Relaxed point defects in NaTe (Pbcn)

Each is one defect in a periodic cell, named by the atoms that it adds and removes. Nearby atoms may have rearranged, and its site needn't be the most stable one. Unless it was free, the lattice is the bulk crystal's, which may come from another functional.

Te in place of one Na atom (Na47Te49, charge +2, atomic moments summing to 0.6 μB), relaxed in r2SCAN+rVV10:
96
Lattice="0 9.8836 -9.0881 0 9.8836 9.0881 15.8591 0 0" pbc="T T T"
Te 13.613 11.195 -7.288
Na 10.833 9.661 -7.197
Na 1.783 8.199 -6.855
Te 7.887 10.602 -6.817
Na 14.014 8.146 -6.648
Na 4.933 9.717 -6.418
Te 2.099 11.312 -6.196
Na 8.389 8.105 -5.093
Na 15.264 13.003 -5.047
Te 11.957 12.398 -4.687
Te 11.799 7.403 -4.621
Te 15.806 9.895 -4.526
Te 3.914 7.371 -4.413
Te 4.02 12.458 -4.378
Na 0.542 6.797 -3.954
Na 7.48 11.671 -3.99
Te 10.026 3.561 -2.811
Te 13.722 8.462 -2.824
Te 10.028 13.452 -2.824
Na 10.925 10.054 -2.618
Na 12.757 5.073 -2.502
Na 12.842 14.937 -2.509
Na 6.177 6.672 -2.38
Na 6.147 16.509 -2.358
Te 7.943 9.186 -2.277
Na 1.789 11.576 -2.334
Te 0 14.123 -2.277
Na 9.711 6.646 -2.186
Na 14.062 11.56 -2.171
Na 9.732 16.539 -2.228
Te 15.847 4.183 -2.127
Na 3.115 5.081 -2.041
Na 4.949 10.046 -1.879
Na 3.011 14.949 -1.9
Te 5.938 3.578 -1.803
Te 5.81 13.423 -1.792
Te 2.121 8.484 -1.725
Na 8.423 1.761 -0.554
Na 15.331 6.843 -0.571
Na 8.399 11.694 -0.571
Na 15.338 16.547 -0.499
Te 11.812 2.391 -0.099
Te 11.973 7.322 -0.105
Te 11.838 12.335 -0.112
Te 11.988 17.232 -0.137
Te 0.019 0.047 -0.024
Te 4.016 2.557 0.011
Te 7.937 4.948 0.001
Te 15.844 9.891 0.023
Te 7.982 14.875 -0.019
Te 4.033 7.416 0.097
Te 3.908 12.403 0.121
Te 4.011 17.365 0.142
Na 7.489 8.114 0.534
Na 7.387 18.02 0.522
Te 0.625 3.12 0.595
Na 0.455 13.051 0.558
Te 13.715 11.278 1.746
Te 10.016 16.206 1.679
Te 10.049 6.305 1.774
Na 10.91 9.716 1.859
Na 12.797 4.733 1.965
Na 12.834 14.688 2.043
Na 6.173 3.276 2.211
Te 0.067 5.57 2.19
Na 1.855 8.244 2.162
Te 7.943 10.613 2.243
Na 6.166 13.16 2.156
Na 9.703 3.229 2.347
Na 14.004 8.239 2.31
Na 9.737 13.133 2.344
Te 15.853 15.524 2.373
Na 3.131 4.84 2.5
Na 4.938 9.767 2.513
Na 3.044 14.708 2.494
Te 5.849 6.361 2.808
Te 2.123 11.291 2.754
Te 5.839 16.223 2.794
Na 8.401 8.116 3.961
Na 15.368 12.948 3.973
Te 11.88 7.385 4.406
Te 11.979 12.422 4.436
Te 7.962 4.951 4.537
Te 15.856 9.815 4.51
Te 7.957 14.837 4.523
Te 4.021 12.347 4.592
Te 3.911 7.414 4.651
Na 0.58 6.718 5.14
Na 7.507 11.667 5.052
Te 13.77 8.439 6.258
Na 10.928 10.01 6.425
Na 1.847 11.533 6.63
Te 7.939 9.172 6.788
Na 13.993 11.488 6.879
Na 4.941 10.007 6.962
Te 2.111 8.528 7.392

Te in place of one Na atom (Na47Te49, charge -2, atomic moments summing to 0.6 μB), loosely relaxed in r2SCAN+rVV10:
96
Lattice="0 9.8836 -9.0881 0 9.8836 9.0881 15.8591 0 0" pbc="T T T"
Na 10.872 9.676 -7.27
Te 13.651 11.111 -7.276
Na 1.741 8.079 -6.919
Na 13.879 7.936 -6.834
Te 7.878 10.617 -6.791
Te 1.899 11.165 -6.719
Na 4.827 9.715 -6.612
Na 8.394 8.112 -5.068
Na 15.437 12.99 -5.06
Te 15.445 9.822 -4.961
Te 11.978 12.393 -4.672
Te 11.722 7.435 -4.623
Te 3.569 12.223 -4.547
Te 3.84 7.443 -4.371
Te 7.701 14.781 -4.446
Na 0.356 6.836 -4.062
Na 7.489 11.703 -3.925
Te 10.076 3.539 -2.979
Te 13.612 8.458 -2.739
Na 12.817 14.985 -2.709
Na 12.848 5.066 -2.639
Na 10.875 10.038 -2.608
Te 10.115 13.336 -2.634
Te 1.73 11.48 -2.545
Te 0.038 4.307 -2.317
Na 6.135 6.63 -2.345
Na 6.096 16.54 -2.339
Na 9.715 6.592 -2.162
Te 7.87 9.178 -2.229
Na 14.118 11.526 -2.231
Te 15.819 14.237 -2.237
Na 9.65 16.41 -2.241
Te 2.097 8.684 -2.031
Na 3.092 5.107 -1.858
Te 5.919 3.567 -1.655
Te 5.776 13.449 -1.726
Na 3.004 14.958 -1.733
Na 4.877 10.1 -1.428
Na 15.429 16.694 -0.553
Na 8.536 1.848 -0.529
Na 15.334 6.784 -0.544
Na 8.342 11.656 -0.472
Te 11.68 12.254 -0.374
Te 12.064 7.373 -0.281
Te 11.79 2.407 -0.173
Te 11.96 17.142 -0.205
Te 15.84 9.906 0.008
Te 7.943 14.803 -0.02
Te 8.053 4.991 0.078
Te 4.063 17.393 0.144
Te 3.812 2.539 0.324
Te 4.207 7.435 0.335
Na 0.19 3.206 0.503
Te 4.121 12.554 0.493
Na 0.781 12.927 0.519
Na 7.505 8.085 0.593
Na 7.461 17.95 0.581
Na 12.969 14.445 1.511
Te 10.059 16.136 1.738
Te 10.062 6.357 1.816
Na 10.988 9.686 1.795
Te 13.842 11.249 1.75
Na 12.787 4.774 1.856
Na 6.239 3.333 2.089
Na 1.816 8.304 2.154
Te 0.03 15.451 2.211
Te 15.798 5.672 2.285
Na 9.826 13.089 2.301
Na 2.94 4.896 2.409
Te 8.001 10.572 2.368
Na 6.317 13.257 2.392
Na 9.663 3.332 2.498
Na 14.071 8.257 2.486
Te 5.69 6.341 2.654
Na 4.977 9.797 2.675
Na 3.084 14.681 2.805
Te 5.832 16.316 2.84
Te 2.218 11.325 3.027
Na 15.388 12.976 3.945
Na 8.372 7.991 4.04
Te 12.088 12.352 4.305
Te 11.794 7.464 4.452
Te 8.051 14.847 4.499
Te 3.861 7.363 4.676
Te 0.131 9.877 4.67
Te 4.171 12.354 4.919
Na 0.593 6.773 5.074
Na 7.457 11.692 5.179
Te 13.74 8.488 6.336
Na 10.953 10.038 6.437
Na 1.817 11.644 6.82
Na 14.051 11.598 6.842
Te 7.961 9.172 6.868
Te 2.185 8.566 7.291
Na 4.99 10.143 7.322
Te 15.801 9.898 9.033
